Relaxed crystal structures

Hf2N2Te (Immm), relaxed in r2SCAN+rVV10:
{"group": "Immm", "cell": {"a": 3.683, "b": 4.103, "c": 12.543}, "sites": [["Hf", "4i", 0, 0, 0.1837], ["N", "4j", 0.5, 0, 0.2705], ["Te", "2b", 0, 0.5, 0.5]]}

Hf2N2Po (Immm), relaxed in r2SCAN+rVV10:
{"group": "Immm", "cell": {"a": 3.727, "b": 4.106, "c": 12.8}, "sites": [["Hf", "4i", 0, 0, 0.1861], ["N", "4j", 0.5, 0, 0.2687], ["Po", "2b", 0, 0.5, 0.5]]}

Hf2N2Te (I4/mmm), relaxed in r2SCAN+rVV10:
{"group": "I4/mmm", "cell": {"a": 3.762, "c": 11.976}, "sites": [["Hf", "4e", 0, 0, 0.3296], ["N", "4d", 0, 0.5, 0.25], ["Te", "2a", 0, 0, 0]]}

Hf2N2Po (P-3m1), relaxed in r2SCAN+rVV10:
{"group": "P-3m1", "cell": {"a": 3.666, "c": 7.228}, "sites": [["Hf", "2d", "1/3", "2/3", 0.3274], ["N", "2d", "1/3", "2/3", 0.6239], ["Po", "1a", 0, 0, 0]]}

Hf2N2Po (C2/c), relaxed in r2SCAN+rVV10:
{"group": "C2/c", "cell": {"a": 13.267, "b": 4.072, "c": 7.274, "beta": 105.97}, "sites": [["Hf", "8f", 0.1816, -0.0013, 0.0908], ["N", "8f", 0.234, 0.4989, 0.617], ["Po", "4e", 0, 0.7658, 0.25]]}

Hf2N2Po (P21/m), relaxed in r2SCAN+rVV10:
{"group": "P2_1/m", "cell": {"a": 6.583, "b": 4.002, "c": 7.298, "beta": 105.87}, "sites": [["Hf", "2e", 0.1407, 0.25, 0.41], ["Hf", "2e", 0.1435, 0.25, 0.9101], ["N", "2e", 0.9753, 0.25, 0.1164], ["N", "2e", 0.9758, 0.25, 0.6215], ["Po", "2e", 0.5319, 0.25, 0.2594]]}

Hf2N2Po (P-3m1), relaxed in PBEsol:
{"group": "P-3m1", "cell": {"a": 3.649, "c": 7.233}, "sites": [["Hf", "2d", "1/3", "2/3", 0.3292], ["N", "2d", "1/3", "2/3", 0.6249], ["Po", "1a", 0, 0, 0]]}

Hf2N2Po (P63/mmc), relaxed in PBEsol:
{"group": "P6_3/mmc", "cell": {"a": 3.653, "c": 14.416}, "sites": [["Hf", "4f", "1/3", "2/3", 0.0861], ["N", "4f", "1/3", "2/3", 0.938], ["Po", "2b", 0, 0, 0.25]]}

Hf2N2Po (P63/mmc), relaxed in r2SCAN+rVV10:
{"group": "P6_3/mmc", "cell": {"a": 3.67, "c": 14.417}, "sites": [["Hf", "4f", "1/3", "2/3", 0.0867], ["N", "4f", "1/3", "2/3", 0.9384], ["Po", "2b", 0, 0, 0.25]]}
